Relaxed structures from a DFT study of the reaction O-MoCl4* + H2O → O-MoCl3(OH)* + HCl (co-reactant's ligand exchange; following O-H* + MoCl5 → O-MoCl4* + HCl; the grafted Mo is bonded to one O of the surface) on α-cristobalite SiO2(101) with 4.9 single silanols per nm²

They can include metastable forms and reference structures, such as a clean host or a free molecule. Learned potentials proposed many of the starting structures, and made any amorphous part.

A slab (Cl4H15MoO64Si32, net moment 1 μB), relaxed in r2SCAN+rVV10 with the first 40 atoms held:
116
Lattice="12.8567 0 0 -2.0524 12.6918 0 0 0 22.5" pbc="T T F"
H 7.08 2.814 6
H 3.353 5.987 6
H -0.375 9.16 6
H 8.755 12.333 6
H 1.73 0.184 6.474
H 10.859 3.357 6.474
H 7.132 6.53 6.474
H 3.405 9.703 6.474
O 5.86 1.102 7.332
O 2.133 4.275 7.332
O 11.262 7.448 7.332
O 7.535 10.621 7.332
Si 6.589 2.542 7.355
Si 2.862 5.715 7.355
Si -0.866 8.888 7.355
Si 8.264 12.061 7.355
Si 2.254 0.295 7.843
O 9.267 0.518 7.774
Si 11.383 3.467 7.843
O 5.539 3.691 7.774
Si 7.656 6.64 7.843
O 1.812 6.864 7.774
Si 3.929 9.813 7.843
O 10.941 10.037 7.774
O 0 2.816 7.898
O 9.129 5.989 7.898
O 5.402 9.162 7.898
O 1.675 12.335 7.898
Si 5.232 0.017 8.345
O 2.383 1.84 8.29
Si 1.505 3.19 8.345
O 11.512 5.013 8.29
Si 10.634 6.363 8.345
O 7.785 8.186 8.29
Si 6.907 9.536 8.345
O 4.058 11.358 8.29
O 7.806 2.577 8.414
O 4.078 5.75 8.414
O 0.351 8.923 8.414
O 9.481 12.096 8.414
Si 1.648 8.063 8.848
Si 10.776 11.24 8.843
Si 9.108 1.718 8.854
O 10.408 2.676 8.862
Si 5.377 4.892 8.856
O 6.68 5.847 8.863
O 2.949 9.023 8.867
O -0.769 12.185 8.866
O 5.256 0.64 9.839
O 1.533 3.836 9.819
O 10.642 7.003 9.826
O 6.957 10.162 9.826
O 8.942 1.129 10.349
O 1.435 7.488 10.342
O 10.541 10.667 10.331
O 5.18 4.332 10.359
O 0.148 2.117 11.231
Si 4.651 0.397 11.311
Si 0.892 3.555 11.268
O 9.267 5.322 11.289
Si 10.022 6.752 11.296
O 5.508 8.495 11.255
Si 6.316 9.9 11.277
O 1.816 11.657 11.278
O -0.149 4.731 11.632
O 5.296 11.11 11.6
O 3.62 1.572 11.697
O 8.999 7.942 11.669
Si 11.071 10.843 11.843
Si 9.45 1.332 11.877
Si 5.703 4.514 11.885
Si 1.965 7.619 11.864
O -0.31 10.17 11.947
O 3.447 7.023 12.016
O 10.928 0.715 12.099
O 7.173 3.878 12.053
Si 1.212 10.537 12.246
O 9.559 2.893 12.254
O 5.817 6.07 12.306
O 2.077 9.193 12.285
O -1.593 12.393 12.255
O 5.816 0.371 12.428
Si 12.474 1.082 12.367
O 2.071 3.587 12.371
Si 8.706 4.26 12.385
O 11.224 6.781 12.377
Si 4.971 7.44 12.369
O 7.467 9.91 12.404
O 8.41 0.542 12.832
Si 3.385 2.75 12.795
O 4.676 3.717 12.849
Si -0.357 5.874 12.766
O 0.952 6.83 12.835
Si 8.8 9.081 12.814
O 10.071 10.082 12.837
Si 5.107 12.214 12.765
O -0.17 1.756 13.833
O 1.308 11.216 13.779
O 8.8 4.878 13.876
O 5.166 8.062 13.854
H 4.994 8.998 14.014
O 4.926 11.36 14.134
H 0.726 1.722 14.197
O 2.985 2.134 14.24
H 9.673 5.082 14.233
O -0.712 5.192 14.194
O 8.672 8.47 14.298
H -0.376 4.307 14.369
H 7.867 7.993 14.519
H 3.631 1.661 14.783
H 4.514 11.789 14.897
Cl -0.369 9.3 15.355
Mo 1.133 11.013 15.547
Cl 4.739 0.079 16.01
Cl 2.54 9.643 16.641
Cl -0.415 12.249 16.609

A slab (Cl4H15MoO64Si32, net moment 1 μB), relaxed in r2SCAN+rVV10 with the first 40 atoms held:
116
Lattice="12.8567 0 0 -2.0524 12.6918 0 0 0 22.5" pbc="T T F"
H 7.08 2.814 6
H 3.353 5.987 6
H -0.375 9.16 6
H 8.755 12.333 6
H 1.73 0.184 6.474
H 10.859 3.357 6.474
H 7.132 6.53 6.474
H 3.405 9.703 6.474
O 5.86 1.102 7.332
O 2.133 4.275 7.332
O 11.262 7.448 7.332
O 7.535 10.621 7.332
Si 6.589 2.542 7.355
Si 2.862 5.715 7.355
Si -0.866 8.888 7.355
Si 8.264 12.061 7.355
Si 2.254 0.295 7.843
O 9.267 0.518 7.774
Si 11.383 3.467 7.843
O 5.539 3.691 7.774
Si 7.656 6.64 7.843
O 1.812 6.864 7.774
Si 3.929 9.813 7.843
O 10.941 10.037 7.774
O 0 2.816 7.898
O 9.129 5.989 7.898
O 5.402 9.162 7.898
O 1.675 12.335 7.898
Si 5.232 0.017 8.345
O 2.383 1.84 8.29
Si 1.505 3.19 8.345
O 11.512 5.013 8.29
Si 10.634 6.363 8.345
O 7.785 8.186 8.29
Si 6.907 9.536 8.345
O 4.058 11.358 8.29
O 7.806 2.577 8.414
O 4.078 5.75 8.414
O 0.351 8.923 8.414
O 9.481 12.096 8.414
Si 1.647 8.063 8.848
Si 10.776 11.24 8.843
Si 9.108 1.719 8.855
O 10.408 2.676 8.862
Si 5.378 4.893 8.857
O 6.68 5.847 8.863
O 2.949 9.022 8.867
O -0.769 12.186 8.867
O 5.254 0.639 9.84
O 1.534 3.836 9.819
O 10.65 7.007 9.823
O 6.956 10.154 9.831
O 1.425 7.488 10.341
O 10.54 10.668 10.331
O 8.941 1.137 10.352
O 5.183 4.333 10.36
O 0.15 2.115 11.23
Si 4.65 0.396 11.311
Si 0.892 3.554 11.267
O 9.265 5.317 11.266
Si 10.021 6.748 11.286
O 5.499 8.499 11.267
Si 6.319 9.896 11.286
O 1.817 11.655 11.283
O -0.151 4.728 11.63
O 5.308 11.114 11.609
O 3.618 1.57 11.696
O 8.995 7.936 11.654
Si 11.068 10.843 11.843
Si 9.449 1.339 11.881
Si 5.7 4.518 11.888
Si 1.957 7.615 11.861
O -0.312 10.172 11.948
O 3.437 7.013 12.002
O 10.926 0.722 12.103
O 7.172 3.891 12.066
Si 1.21 10.534 12.249
O 9.557 2.9 12.263
O 5.808 6.073 12.31
O 2.071 9.188 12.286
O -1.597 12.392 12.258
O 5.817 0.376 12.425
Si 12.474 1.084 12.369
O 2.07 3.587 12.371
Si 8.708 4.27 12.378
O 11.216 6.774 12.375
Si 4.955 7.441 12.373
O 7.468 9.892 12.415
O 8.409 0.552 12.837
Si 3.383 2.749 12.794
O 4.674 3.715 12.849
Si -0.363 5.87 12.764
O 0.944 6.827 12.835
Si 8.807 9.065 12.81
O 10.065 10.082 12.835
Si 5.108 12.22 12.769
O -0.167 1.759 13.833
O 1.306 11.21 13.783
O 8.825 4.919 13.858
O 5.118 8.051 13.863
H 5.002 8.995 14.025
O 4.918 11.377 14.142
H 0.73 1.727 14.195
O 2.981 2.133 14.239
H 9.71 5.06 14.217
O -0.727 5.186 14.19
O 8.716 8.429 14.287
H -0.371 4.311 14.375
H 8.063 7.743 14.45
H 3.626 1.655 14.78
H 4.488 11.806 14.895
Cl -0.375 9.292 15.345
Mo 1.125 11.006 15.551
Cl 4.728 0.078 16.009
Cl -0.425 12.237 16.615
Cl 2.524 9.642 16.658

A slab (Cl4H15MoO64Si32, net moment 1 μB), relaxed in r2SCAN+rVV10 with the first 40 atoms held:
116
Lattice="12.8567 0 0 -2.0524 12.6918 0 0 0 22.5" pbc="T T F"
H 7.08 2.814 6
H 3.353 5.987 6
H -0.375 9.16 6
H 8.755 12.333 6
H 1.73 0.184 6.474
H 10.859 3.357 6.474
H 7.132 6.53 6.474
H 3.405 9.703 6.474
O 5.86 1.102 7.332
O 2.133 4.275 7.332
O 11.262 7.448 7.332
O 7.535 10.621 7.332
Si 6.589 2.542 7.355
Si 2.862 5.715 7.355
Si -0.866 8.888 7.355
Si 8.264 12.061 7.355
Si 2.254 0.295 7.843
O 9.267 0.518 7.774
Si 11.383 3.467 7.843
O 5.539 3.691 7.774
Si 7.656 6.64 7.843
O 1.812 6.864 7.774
Si 3.929 9.813 7.843
O 10.941 10.037 7.774
O 0 2.816 7.898
O 9.129 5.989 7.898
O 5.402 9.162 7.898
O 1.675 12.335 7.898
Si 5.232 0.017 8.345
O 2.383 1.84 8.29
Si 1.505 3.19 8.345
O 11.512 5.013 8.29
Si 10.634 6.363 8.345
O 7.785 8.186 8.29
Si 6.907 9.536 8.345
O 4.058 11.358 8.29
O 7.806 2.577 8.414
O 4.078 5.75 8.414
O 0.351 8.923 8.414
O 9.481 12.096 8.414
Si 9.109 1.722 8.845
Si 10.778 11.238 8.849
O 10.408 2.678 8.863
Si 5.376 4.89 8.852
O 6.678 5.846 8.864
Si 1.65 8.065 8.855
O 2.953 9.022 8.864
O -0.773 12.19 8.864
O 5.265 0.643 9.834
O 1.545 3.843 9.817
O 10.636 7.006 9.826
O 6.919 10.159 9.834
O 8.945 1.136 10.343
O 5.174 4.287 10.337
O 10.554 10.667 10.339
O 1.461 7.505 10.359
O 0.137 2.153 11.224
Si 4.602 0.391 11.278
Si 0.893 3.584 11.265
O 9.198 5.375 11.284
Si 9.997 6.783 11.292
O 5.506 8.499 11.313
Si 6.306 9.901 11.299
O 1.787 11.661 11.264
O 3.589 1.588 11.634
O -0.139 4.772 11.612
O 5.277 11.119 11.636
O 9.002 8 11.655
Si 9.477 1.388 11.853
Si 5.689 4.482 11.862
Si 1.949 7.675 11.895
Si 11.098 10.859 11.852
O -0.296 10.195 11.988
O 10.931 0.749 12.106
O 7.159 3.847 12.052
O 3.422 7.052 12.103
O 9.579 2.949 12.211
O 5.811 6.047 12.222
O -1.593 12.423 12.228
O 2.07 9.234 12.324
O 5.787 0.415 12.397
Si 12.484 1.108 12.359
O 2.061 3.606 12.385
Si 8.679 4.288 12.373
O 11.187 6.777 12.384
Si 4.969 7.41 12.396
O 7.472 9.968 12.405
Si 1.218 10.606 12.358
Si 5.107 12.326 12.672
O 8.411 0.615 12.81
Si 3.365 2.732 12.765
O 4.655 3.702 12.835
Si -0.371 5.896 12.76
O 0.912 6.882 12.845
Si 8.802 9.127 12.812
O 10.075 10.12 12.852
O -0.159 1.784 13.824
O 1.362 11.357 13.794
O 8.766 4.879 13.873
O 5.271 7.972 13.885
H 0.739 1.745 14.18
O 2.999 2.032 14.187
H 9.631 5.105 14.234
O -0.709 5.185 14.179
O 4.938 11.62 14.182
H -0.398 4.285 14.321
O 8.635 8.494 14.285
H 3.415 1.189 14.399
H 4.571 8.329 14.447
H 7.788 8.087 14.493
H 1.614 10.818 14.557
Cl 3.202 9.593 15.76
Mo 4.692 11.451 15.934
Cl 8.087 0.501 16.545
Cl 2.934 12.566 16.821
Cl 6.069 10.051 17.034

A slab (Cl4H15MoO64Si32, net moment 1 μB), relaxed in r2SCAN+rVV10 with the first 40 atoms held:
116
Lattice="12.8567 0 0 -2.0524 12.6918 0 0 0 22.5" pbc="T T F"
H 7.08 2.814 6
H 3.353 5.987 6
H -0.375 9.16 6
H 8.755 12.333 6
H 1.73 0.184 6.474
H 10.859 3.357 6.474
H 7.132 6.53 6.474
H 3.405 9.703 6.474
O 5.86 1.102 7.332
O 2.133 4.275 7.332
O 11.262 7.448 7.332
O 7.535 10.621 7.332
Si 6.589 2.542 7.355
Si 2.862 5.715 7.355
Si -0.866 8.888 7.355
Si 8.264 12.061 7.355
Si 2.254 0.294 7.843
O 9.266 0.518 7.774
Si 11.383 3.467 7.843
O 5.539 3.691 7.774
Si 7.656 6.64 7.843
O 1.812 6.864 7.774
Si 3.929 9.813 7.843
O 10.942 10.037 7.774
O 0 2.816 7.898
O 9.129 5.989 7.898
O 5.402 9.162 7.898
O 1.675 12.335 7.898
Si 5.232 0.017 8.345
O 2.383 1.84 8.29
Si 1.505 3.19 8.345
O 11.512 5.013 8.29
Si 10.634 6.363 8.345
O 7.785 8.186 8.29
Si 6.907 9.536 8.345
O 4.058 11.358 8.29
O 7.806 2.577 8.414
O 4.078 5.75 8.414
O 0.351 8.923 8.414
O 9.48 12.096 8.414
Si 1.648 8.063 8.848
Si 10.776 11.24 8.843
Si 9.107 1.718 8.855
O 10.408 2.675 8.863
Si 5.377 4.893 8.857
O 6.68 5.847 8.864
O 2.949 9.023 8.867
O -0.77 12.186 8.867
O 5.256 0.641 9.839
O 1.531 3.834 9.821
O 10.645 7.006 9.824
O 6.956 10.16 9.828
O 1.433 7.488 10.343
O 10.541 10.665 10.331
O 8.941 1.132 10.351
O 5.182 4.332 10.359
O 0.145 2.12 11.238
Si 4.648 0.399 11.31
Si 0.891 3.557 11.271
O 9.268 5.32 11.279
Si 10.02 6.752 11.291
O 5.505 8.497 11.259
Si 6.317 9.9 11.28
O 1.813 11.659 11.277
O -0.147 4.735 11.636
O 5.3 11.112 11.604
O 3.618 1.574 11.695
O 8.995 7.94 11.66
Si 11.07 10.842 11.843
Si 9.449 1.334 11.879
Si 5.703 4.516 11.886
Si 1.964 7.622 11.863
O 3.444 7.022 12.015
O -0.31 10.171 11.95
O 10.925 0.716 12.101
O 7.173 3.884 12.059
Si 1.212 10.539 12.248
O 9.559 2.896 12.257
O 5.815 6.072 12.305
O 2.078 9.196 12.283
O -1.596 12.392 12.253
O 5.814 0.373 12.426
Si 12.471 1.081 12.371
O 2.071 3.589 12.373
Si 8.708 4.265 12.383
O 11.22 6.782 12.375
Si 4.967 7.442 12.371
O 7.467 9.904 12.408
O 8.407 0.547 12.834
Si 3.384 2.751 12.795
O 4.676 3.717 12.849
Si -0.359 5.88 12.767
O 0.949 6.836 12.836
Si 8.801 9.074 12.811
O 10.069 10.079 12.835
Si 5.105 12.217 12.767
O -0.173 1.746 13.84
O 1.313 11.218 13.78
O 8.812 4.896 13.869
O 5.158 8.056 13.858
H 5 8.994 14.022
O 4.918 11.369 14.138
H 0.722 1.71 14.205
O 2.987 2.135 14.24
H 9.69 5.072 14.227
O -0.725 5.204 14.196
O 8.689 8.449 14.291
H -0.346 4.345 14.404
H 7.935 7.886 14.488
H 3.635 1.663 14.783
H 4.503 11.799 14.897
Cl -0.392 9.325 15.351
Mo 1.121 11.027 15.548
Cl 4.735 0.086 16.011
Cl -0.427 12.281 16.591
Cl 2.505 9.655 16.667

A slab (Cl4H15MoO64Si32, net moment 1 μB), relaxed in r2SCAN+rVV10 with the first 40 atoms held:
116
Lattice="12.8567 0 0 -2.0524 12.6918 0 0 0 27.5" pbc="T T F"
H 7.08 2.814 6
H 3.353 5.987 6
H -0.375 9.16 6
H 8.755 12.333 6
H 1.73 0.184 6.474
H 10.859 3.357 6.474
H 7.132 6.53 6.474
H 3.405 9.703 6.474
O 5.86 1.102 7.332
O 2.133 4.275 7.332
O 11.262 7.448 7.332
O 7.535 10.621 7.332
Si 6.589 2.542 7.355
Si 2.862 5.715 7.355
Si -0.866 8.888 7.355
Si 8.264 12.061 7.355
Si 2.254 0.294 7.843
O 9.266 0.518 7.774
Si 11.383 3.467 7.843
O 5.539 3.691 7.774
Si 7.656 6.64 7.843
O 1.812 6.864 7.774
Si 3.929 9.813 7.843
O 10.942 10.037 7.774
O 0 2.816 7.898
O 9.129 5.989 7.898
O 5.402 9.162 7.898
O 1.675 12.335 7.898
Si 5.232 0.017 8.345
O 2.383 1.84 8.29
Si 1.505 3.19 8.345
O 11.512 5.013 8.29
Si 10.634 6.363 8.345
O 7.785 8.186 8.29
Si 6.907 9.536 8.345
O 4.058 11.358 8.29
O 7.806 2.577 8.414
O 4.078 5.75 8.414
O 0.351 8.923 8.414
O 9.48 12.096 8.414
Si 1.648 8.063 8.848
Si 10.776 11.24 8.843
Si 9.108 1.718 8.855
O 10.408 2.675 8.863
Si 5.377 4.893 8.857
O 6.68 5.847 8.864
O 2.949 9.023 8.868
O -0.77 12.186 8.867
O 5.255 0.64 9.84
O 1.533 3.835 9.82
O 10.646 7.005 9.825
O 6.956 10.159 9.828
O 1.432 7.489 10.342
O 10.541 10.667 10.331
O 8.941 1.133 10.351
O 5.181 4.333 10.359
O 0.148 2.118 11.234
Si 4.65 0.399 11.311
Si 0.891 3.556 11.268
O 9.266 5.32 11.278
Si 10.02 6.751 11.291
O 5.503 8.498 11.259
Si 6.316 9.899 11.28
O 1.814 11.658 11.281
O -0.149 4.732 11.632
O 5.301 11.113 11.604
O 3.619 1.573 11.696
O 8.996 7.94 11.661
Si 11.069 10.843 11.843
Si 9.449 1.335 11.88
Si 5.701 4.517 11.886
Si 1.962 7.619 11.863
O 3.442 7.02 12.013
O -0.311 10.171 11.95
O 10.926 0.719 12.102
O 7.172 3.885 12.06
Si 1.211 10.537 12.248
O 9.558 2.897 12.259
O 5.813 6.072 12.306
O 2.075 9.194 12.285
O -1.596 12.392 12.256
O 5.815 0.374 12.427
Si 12.473 1.083 12.37
O 2.07 3.589 12.372
Si 8.707 4.266 12.383
O 11.219 6.779 12.375
Si 4.965 7.442 12.371
O 7.466 9.902 12.41
O 8.409 0.547 12.835
Si 3.383 2.751 12.795
O 4.674 3.718 12.849
Si -0.36 5.875 12.765
O 0.947 6.833 12.836
Si 8.801 9.074 12.811
O 10.067 10.081 12.836
Si 5.107 12.218 12.767
O -0.169 1.754 13.836
O 1.307 11.214 13.782
O 8.811 4.899 13.868
O 5.152 8.056 13.858
H 5.001 8.996 14.02
O 4.919 11.369 14.138
H 0.727 1.721 14.198
O 2.984 2.135 14.24
H 9.69 5.071 14.226
O -0.722 5.195 14.193
O 8.692 8.45 14.292
H -0.362 4.323 14.384
H 7.947 7.874 14.487
H 3.63 1.66 14.781
H 4.498 11.8 14.895
Cl -0.39 9.313 15.349
Mo 1.119 11.018 15.55
Cl 4.731 0.08 16.01
Cl -0.428 12.265 16.599
Cl 2.507 9.649 16.666

A slab (Cl4H17MoO65Si32, net moment 1 μB), relaxed in r2SCAN+rVV10 with the first 40 atoms held:
119
Lattice="12.8567 0 0 -2.0524 12.6918 0 0 0 27.5" pbc="T T F"
H 7.08 2.814 6
H 3.353 5.987 6
H -0.375 9.16 6
H 8.755 12.333 6
H 1.73 0.184 6.474
H 10.859 3.357 6.474
H 7.132 6.53 6.474
H 3.405 9.703 6.474
O 5.86 1.102 7.332
O 2.133 4.275 7.332
O 11.262 7.448 7.332
O 7.535 10.621 7.332
Si 6.589 2.542 7.355
Si 2.862 5.715 7.355
Si -0.866 8.888 7.355
Si 8.264 12.061 7.355
Si 2.254 0.294 7.843
O 9.266 0.518 7.774
Si 11.383 3.467 7.843
O 5.539 3.691 7.774
Si 7.656 6.64 7.843
O 1.812 6.864 7.774
Si 3.929 9.813 7.843
O 10.942 10.037 7.774
O 0 2.816 7.898
O 9.129 5.989 7.898
O 5.402 9.162 7.898
O 1.675 12.335 7.898
Si 5.232 0.017 8.345
O 2.383 1.84 8.29
Si 1.505 3.19 8.345
O 11.512 5.013 8.29
Si 10.634 6.363 8.345
O 7.785 8.186 8.29
Si 6.907 9.536 8.345
O 4.058 11.358 8.29
O 7.806 2.577 8.414
O 4.078 5.75 8.414
O 0.351 8.923 8.414
O 9.48 12.096 8.414
Si 9.109 1.721 8.849
Si 1.648 8.064 8.847
O 10.408 2.678 8.863
Si 5.378 4.891 8.856
O 6.678 5.85 8.863
O 2.952 9.02 8.867
Si 10.777 11.237 8.852
O -0.771 12.187 8.866
O 5.238 0.64 9.837
O 1.535 3.845 9.813
O 10.675 7.014 9.818
O 6.904 10.164 9.835
O 8.948 1.141 10.347
O 1.431 7.478 10.335
O 10.553 10.667 10.345
O 5.206 4.311 10.355
O 0.2 2.095 11.23
O 9.237 5.331 11.211
Si 4.641 0.405 11.316
Si 0.905 3.552 11.264
Si 10.024 6.745 11.263
O 5.528 8.499 11.325
Si 6.309 9.917 11.313
O 1.845 11.652 11.333
O -0.171 4.701 11.62
O 9.006 7.941 11.622
O 3.604 1.578 11.697
O 5.293 11.11 11.71
Si 9.486 1.365 11.861
Si 5.716 4.497 11.885
Si 1.948 7.614 11.858
Si 11.094 10.823 11.863
O 3.431 7.005 12.016
O -0.284 10.173 11.965
O 10.953 0.739 12.081
O 7.194 3.889 12.097
O 9.602 2.93 12.23
O 5.828 6.062 12.275
O 2.081 9.175 12.289
Si 1.234 10.543 12.329
O -1.599 12.373 12.284
O 5.845 0.453 12.392
Si 12.503 1.078 12.373
O 2.088 3.629 12.357
Si 8.736 4.287 12.351
O 11.193 6.743 12.381
Si 4.949 7.408 12.375
O 7.504 9.949 12.395
O 8.443 0.603 12.829
Si 3.377 2.757 12.797
O 4.686 3.708 12.848
Si -0.371 5.845 12.752
O 0.936 6.798 12.811
Si 8.799 9.06 12.777
O 10.091 10.032 12.847
Si 5.121 12.306 12.78
O -0.154 1.775 13.828
O 8.943 4.969 13.815
O 1.345 11.161 13.846
O 4.966 8.021 13.886
H 0.723 1.689 14.229
O 2.951 2.162 14.237
H 9.839 4.917 14.177
O -0.738 5.157 14.179
O 8.442 8.357 14.194
H 5.828 8.17 14.294
O 4.916 11.631 14.255
H -0.341 4.302 14.379
H 8.809 7.485 14.373
H 3.544 1.598 14.759
H 3.887 10.382 14.791
H 3.26 8.952 14.929
H 4.559 12.232 14.931
Cl 0.221 8.857 15.328
O 3.211 9.852 15.281
Mo 1.299 10.873 15.676
Cl 4.688 0.177 15.978
Cl -0.621 12.013 16.061
Cl 1.756 10.312 17.828

A slab (Cl4H17MoO65Si32, net moment 1 μB), relaxed in r2SCAN+rVV10 with the first 40 atoms held:
119
Lattice="12.8567 0 0 -2.0524 12.6918 0 0 0 27.5" pbc="T T F"
H 7.08 2.814 6
H 3.353 5.987 6
H -0.375 9.16 6
H 8.755 12.333 6
H 1.73 0.184 6.474
H 10.859 3.357 6.474
H 7.132 6.53 6.474
H 3.405 9.703 6.474
O 5.86 1.102 7.332
O 2.133 4.275 7.332
O 11.262 7.448 7.332
O 7.535 10.621 7.332
Si 6.589 2.542 7.355
Si 2.862 5.715 7.355
Si -0.866 8.888 7.355
Si 8.264 12.061 7.355
Si 2.254 0.294 7.843
O 9.266 0.518 7.774
Si 11.383 3.467 7.843
O 5.539 3.691 7.774
Si 7.656 6.64 7.843
O 1.812 6.864 7.774
Si 3.929 9.813 7.843
O 10.942 10.037 7.774
O 0 2.816 7.898
O 9.129 5.989 7.898
O 5.402 9.162 7.898
O 1.675 12.335 7.898
Si 5.232 0.017 8.345
O 2.383 1.84 8.29
Si 1.505 3.19 8.345
O 11.512 5.013 8.29
Si 10.634 6.363 8.345
O 7.785 8.186 8.29
Si 6.907 9.536 8.345
O 4.058 11.358 8.29
O 7.806 2.577 8.414
O 4.078 5.75 8.414
O 0.351 8.923 8.414
O 9.48 12.096 8.414
Si 1.645 8.064 8.843
Si 10.78 11.239 8.848
Si 9.109 1.72 8.85
O 10.409 2.677 8.863
Si 5.377 4.891 8.856
O 6.678 5.848 8.864
O 2.951 9.019 8.869
O -0.77 12.19 8.865
O 5.246 0.649 9.832
O 1.547 3.856 9.807
O 10.663 7.007 9.822
O 6.904 10.152 9.844
O 8.956 1.13 10.347
O 1.4 7.476 10.325
O 10.584 10.665 10.343
O 5.193 4.304 10.351
O 0.229 2.09 11.207
Si 4.679 0.393 11.316
Si 0.929 3.548 11.258
O 9.28 5.319 11.263
Si 10.051 6.741 11.291
O 5.561 8.456 11.329
Si 6.346 9.87 11.334
O 1.918 11.621 11.33
O -0.148 4.686 11.635
O 3.619 1.532 11.726
O 9.037 7.931 11.674
Si 1.975 7.573 11.828
O 5.315 11.049 11.766
Si 9.517 1.345 11.854
Si 5.734 4.467 11.872
O 3.454 6.944 11.897
Si -1.711 10.833 11.85
O 7.21 3.841 12.031
O -0.23 10.178 11.958
O 10.991 0.722 12.055
O 9.621 2.905 12.236
O 2.12 3.612 12.342
O 5.852 6.024 12.286
O 2.133 9.133 12.275
Si 1.298 10.503 12.302
O -1.539 12.383 12.265
O 5.901 0.45 12.372
Si 12.536 1.075 12.35
Si 8.736 4.253 12.361
O 11.251 6.749 12.374
Si 4.95 7.357 12.355
O 7.547 9.909 12.406
O 8.497 0.556 12.831
Si 3.398 2.738 12.799
O 4.718 3.668 12.845
Si -0.335 5.836 12.765
O 0.986 6.774 12.817
Si 8.872 9.072 12.82
O 10.149 10.063 12.845
Si 5.158 12.287 12.782
O -0.129 1.774 13.807
O 1.437 11.123 13.834
O 8.826 4.882 13.85
O 5.001 7.913 13.876
H 0.762 1.731 14.187
O 2.951 2.166 14.245
H 9.704 5.045 14.217
O -0.689 5.159 14.197
H 4.244 8.413 14.205
O 8.758 8.453 14.303
O 4.897 11.678 14.288
H -0.371 4.263 14.355
H 8.067 7.809 14.478
H 3.543 1.617 14.784
H 3.915 10.483 14.804
H 4.531 12.327 14.915
O 3.275 9.829 15.216
Cl 0.132 8.915 15.306
Mo 1.271 10.878 15.64
Cl 4.65 0.181 16.024
H 3.65 9.594 16.076
Cl -0.611 12.015 16.103
Cl 1.869 10.202 17.754

A slab (Cl4H17MoO65Si32, net moment 1 μB), relaxed in r2SCAN+rVV10 with the first 40 atoms held:
119
Lattice="12.8567 0 0 -2.0524 12.6918 0 0 0 27.5" pbc="T T F"
H 7.08 2.814 6
H 3.353 5.987 6
H -0.375 9.16 6
H 8.755 12.333 6
H 1.73 0.184 6.474
H 10.859 3.357 6.474
H 7.132 6.53 6.474
H 3.405 9.703 6.474
O 5.86 1.102 7.332
O 2.133 4.275 7.332
O 11.262 7.448 7.332
O 7.535 10.621 7.332
Si 6.589 2.542 7.355
Si 2.862 5.715 7.355
Si -0.866 8.888 7.355
Si 8.264 12.061 7.355
Si 2.254 0.294 7.843
O 9.266 0.518 7.774
Si 11.383 3.467 7.843
O 5.539 3.691 7.774
Si 7.656 6.64 7.843
O 1.812 6.864 7.774
Si 3.929 9.813 7.843
O 10.942 10.037 7.774
O 0 2.816 7.898
O 9.129 5.989 7.898
O 5.402 9.162 7.898
O 1.675 12.335 7.898
Si 5.232 0.017 8.345
O 2.383 1.84 8.29
Si 1.505 3.19 8.345
O 11.512 5.013 8.29
Si 10.634 6.363 8.345
O 7.785 8.186 8.29
Si 6.907 9.536 8.345
O 4.058 11.358 8.29
O 7.806 2.577 8.414
O 4.078 5.75 8.414
O 0.351 8.923 8.414
O 9.48 12.096 8.414
Si 9.101 1.718 8.847
Si 10.778 11.243 8.847
O 10.41 2.667 8.866
Si 5.38 4.894 8.852
O 6.681 5.848 8.863
Si 1.649 8.063 8.85
O 2.95 9.021 8.865
O -0.771 12.192 8.866
O 5.256 0.64 9.839
O 1.535 3.795 9.843
O 10.65 7.004 9.825
O 6.966 10.165 9.823
O 8.869 1.123 10.327
O 1.442 7.47 10.337
O 5.199 4.326 10.351
O 10.564 10.711 10.355
O 5.509 8.489 11.23
Si 4.664 0.381 11.315
O 0.176 2.086 11.301
Si 0.922 3.528 11.309
O 9.331 5.269 11.273
Si 10.042 6.722 11.294
Si 6.319 9.891 11.27
O 1.827 11.651 11.289
O 5.305 11.102 11.592
O 3.64 1.566 11.708
O -0.114 4.706 11.675
O 8.988 7.881 11.675
Si 9.418 1.285 11.837
O 10.892 0.616 11.943
Si 5.749 4.521 11.865
Si 1.987 7.62 11.855
Si 11.082 10.819 11.878
O 7.213 3.873 12.034
O 3.465 7.005 12.002
O -0.284 10.206 11.988
O 9.584 2.835 12.245
O 5.86 6.077 12.276
O 2.101 9.189 12.253
Si 1.252 10.548 12.311
O 5.837 0.372 12.424
Si 12.384 1.051 12.354
O 2.097 3.547 12.42
Si 8.753 4.22 12.372
O 11.245 6.765 12.371
Si 4.988 7.433 12.35
O 7.474 9.881 12.393
O -1.654 12.363 12.41
O 8.423 0.507 12.839
Si 3.448 2.752 12.799
O 4.721 3.735 12.834
Si -0.328 5.879 12.78
O 0.979 6.83 12.834
Si 8.789 9.031 12.809
O 10.073 10.014 12.825
Si 5.106 12.187 12.774
O 12.48 1.799 13.799
O 5.199 8.044 13.836
O 1.402 11.163 13.823
O 8.858 4.834 13.863
H 4.938 8.952 14.035
O 4.929 11.336 14.136
H 9.728 5.053 14.215
O -0.697 5.23 14.222
O 3.203 2.14 14.293
O 8.65 8.428 14.295
H -0.841 12.454 14.288
H -0.215 4.444 14.493
H 7.829 7.98 14.52
H 12.064 1.397 14.565
H 2.167 0.868 14.81
H 3.977 1.794 14.772
H 4.401 11.72 14.855
O 1.711 0.029 15.078
Cl -0.659 9.632 15.324
Mo 1.079 11.101 15.647
Cl 4.846 0.104 15.946
Cl 2.559 9.459 16.128
Cl 0.366 11.597 17.743
